Relaxed structures: NiSbAs

In NiSbAs, every Ni atom was replaced by Fe, Ru or Pd. Each began in the structure of NiSbAs, and the atoms and the lattice relaxed within its symmetry.

NiSbAs (Pmn21), relaxed in LDA (VASP):
{"group": "Pmn2_1", "cell": {"a": 3.685, "b": 4.848, "c": 5.997}, "sites": [["As", "2a", 0, 0.0315, 0.6439], ["Ni", "2a", 0, 0.2231, 0.0002], ["Sb", "2a", 0, 0.4642, 0.3663]]}

NiSbAs (Pmn21), relaxed in MS1 (VASP):
{"group": "Pmn2_1", "cell": {"a": 3.724, "b": 4.881, "c": 6.021}, "sites": [["As", "2a", 0, 0.0317, 0.6423], ["Ni", "2a", 0, 0.2238, 0.0004], ["Sb", "2a", 0, 0.4648, 0.3678]]}

NiSbAs (Pmn21), relaxed in HSE06 (our DFT code):
{"group": "Pmn2_1", "cell": {"a": 3.715, "b": 4.908, "c": 6.026}, "sites": [["As", "2a", 0, 0.0347, 0.641], ["Ni", "2a", 0, 0.2263, 0.0002], ["Sb", "2a", 0, 0.4607, 0.3692]]}

NiSbAs (Pmn21), relaxed in HSE12 (our DFT code):
{"group": "Pmn2_1", "cell": {"a": 3.704, "b": 4.903, "c": 6.009}, "sites": [["As", "2a", 0, 0.035, 0.6404], ["Ni", "2a", 0, 0.227, 0.0002], ["Sb", "2a", 0, 0.46, 0.3698]]}

FeSbAs (Pmn21), relaxed in r2SCAN (our DFT code):
{"group": "Pmn2_1", "cell": {"a": 3.031, "b": 5.511, "c": 6.246}, "sites": [["As", "2a", 0, 0.059, 0.6463], ["Fe", "2a", 0, 0.2271, 0.999], ["Sb", "2a", 0, 0.4288, 0.3651]]}

FeSbAs (Pmn21), relaxed in MS1 (VASP):
{"group": "Pmn2_1", "cell": {"a": 2.994, "b": 5.498, "c": 6.249}, "sites": [["As", "2a", 0, 0.0597, 0.6472], ["Fe", "2a", 0, 0.2277, 0.9992], ["Sb", "2a", 0, 0.4284, 0.3639]]}

FeSbAs (Pmn21), relaxed in HSE06 (our DFT code):
{"group": "Pmn2_1", "cell": {"a": 2.997, "b": 5.466, "c": 6.252}, "sites": [["As", "2a", 0, 0.06, 0.6446], ["Fe", "2a", 0, 0.2281, 0.9997], ["Sb", "2a", 0, 0.4284, 0.3661]]}

FeSbAs (Pmn21), relaxed in HSE12 (our DFT code):
{"group": "Pmn2_1", "cell": {"a": 2.992, "b": 5.453, "c": 6.264}, "sites": [["As", "2a", 0, 0.0607, 0.6434], ["Fe", "2a", 0, 0.2283, 0.0001], ["Sb", "2a", 0, 0.4283, 0.367]]}

RuSbAs (Pmn21), relaxed in r2SCAN (our DFT code):
{"group": "Pmn2_1", "cell": {"a": 3.117, "b": 5.703, "c": 6.463}, "sites": [["As", "2a", 0, 0.066, 0.6426], ["Ru", "2a", 0, 0.2299, 0.9994], ["Sb", "2a", 0, 0.4205, 0.3684]]}

RuSbAs (Pmn21), relaxed in PBEsol (our DFT code):
{"group": "Pmn2_1", "cell": {"a": 3.079, "b": 5.689, "c": 6.419}, "sites": [["As", "2a", 0, 0.066, 0.6447], ["Ru", "2a", 0, 0.2294, 0.9984], ["Sb", "2a", 0, 0.42, 0.3672]]}

RuSbAs (Pmn21), relaxed in MS1 (VASP):
{"group": "Pmn2_1", "cell": {"a": 3.084, "b": 5.691, "c": 6.441}, "sites": [["As", "2a", 0, 0.0662, 0.6441], ["Ru", "2a", 0, 0.2302, 0.9992], ["Sb", "2a", 0, 0.4204, 0.3671]]}

RuSbAs (Pmn21), relaxed in HSE06 (our DFT code):
{"group": "Pmn2_1", "cell": {"a": 3.081, "b": 5.671, "c": 6.432}, "sites": [["As", "2a", 0, 0.0665, 0.6424], ["Ru", "2a", 0, 0.2303, 0.9995], ["Sb", "2a", 0, 0.4199, 0.3685]]}

RuSbAs (Pmn21), relaxed in HSE12 (our DFT code):
{"group": "Pmn2_1", "cell": {"a": 3.075, "b": 5.658, "c": 6.426}, "sites": [["As", "2a", 0, 0.0668, 0.6418], ["Ru", "2a", 0, 0.2305, 0.9997], ["Sb", "2a", 0, 0.4198, 0.3688]]}

PdSbAs (Pmn21), relaxed in PBEsol (our DFT code):
{"group": "Pmn2_1", "cell": {"a": 3.945, "b": 5.039, "c": 6.291}, "sites": [["As", "2a", 0, 0.0384, 0.6352], ["Pd", "2a", 0, 0.2297, 0.9996], ["Sb", "2a", 0, 0.4547, 0.3756]]}

PdSbAs (Pmn21), relaxed in LDA (VASP):
{"group": "Pmn2_1", "cell": {"a": 3.914, "b": 5.023, "c": 6.251}, "sites": [["As", "2a", 0, 0.0385, 0.6355], ["Pd", "2a", 0, 0.2302, 0.9997], ["Sb", "2a", 0, 0.4549, 0.3752]]}

PdSbAs (Pmn21), relaxed in MS1 (VASP):
{"group": "Pmn2_1", "cell": {"a": 3.977, "b": 5.014, "c": 6.279}, "sites": [["As", "2a", 0, 0.037, 0.6347], ["Pd", "2a", 0, 0.2303, 0.0002], ["Sb", "2a", 0, 0.4581, 0.3756]]}

PdSbAs (Pmn21), relaxed in HSE06 (our DFT code):
{"group": "Pmn2_1", "cell": {"a": 3.969, "b": 5.039, "c": 6.287}, "sites": [["As", "2a", 0, 0.0393, 0.6334], ["Pd", "2a", 0, 0.2319, 0.9997], ["Sb", "2a", 0, 0.454, 0.3773]]}

PdSbAs (Pmn21), relaxed in HSE12 (our DFT code):
{"group": "Pmn2_1", "cell": {"a": 3.959, "b": 5.036, "c": 6.267}, "sites": [["As", "2a", 0, 0.0395, 0.6329], ["Pd", "2a", 0, 0.2325, 0.9997], ["Sb", "2a", 0, 0.4536, 0.3778]]}

RuSbAs (Pmn21), held on the lattice of NiSbAs, relaxed in r2SCAN (our DFT code):
{"group": "Pmn2_1", "cell": {"a": 3.732, "b": 4.939, "c": 6.054}, "sites": [["As", "2a", 0, 0.041, 0.6403], ["Ru", "2a", 0, 0.2127, 0.0005], ["Sb", "2a", 0, 0.4525, 0.3696]]}

RuSbAs (Pmn21), held on the lattice of NiSbAs, relaxed in PBEsol (our DFT code):
{"group": "Pmn2_1", "cell": {"a": 3.709, "b": 4.882, "c": 6.032}, "sites": [["As", "2a", 0, 0.0392, 0.6418], ["Ru", "2a", 0, 0.213, 0.0001], ["Sb", "2a", 0, 0.4536, 0.3685]]}

RuSbAs (Pmn21), held on the lattice of NiSbAs, relaxed in MS1 (VASP):
{"group": "Pmn2_1", "cell": {"a": 3.724, "b": 4.882, "c": 6.021}, "sites": [["As", "2a", 0, 0.0366, 0.6417], ["Ru", "2a", 0, 0.214, 0], ["Sb", "2a", 0, 0.4548, 0.3687]]}

RuSbAs (Pmn21), held on the lattice of NiSbAs, relaxed in HSE06 (our DFT code):
{"group": "Pmn2_1", "cell": {"a": 3.714, "b": 4.907, "c": 6.026}, "sites": [["As", "2a", 0, 0.0376, 0.6412], ["Ru", "2a", 0, 0.2123, 0.9997], ["Sb", "2a", 0, 0.4504, 0.3696]]}

RuSbAs (Pmn21), held on the lattice of NiSbAs, relaxed in HSE12 (our DFT code):
{"group": "Pmn2_1", "cell": {"a": 3.702, "b": 4.907, "c": 6.007}, "sites": [["As", "2a", 0, 0.0375, 0.6409], ["Ru", "2a", 0, 0.2124, 0.9995], ["Sb", "2a", 0, 0.4488, 0.37]]}
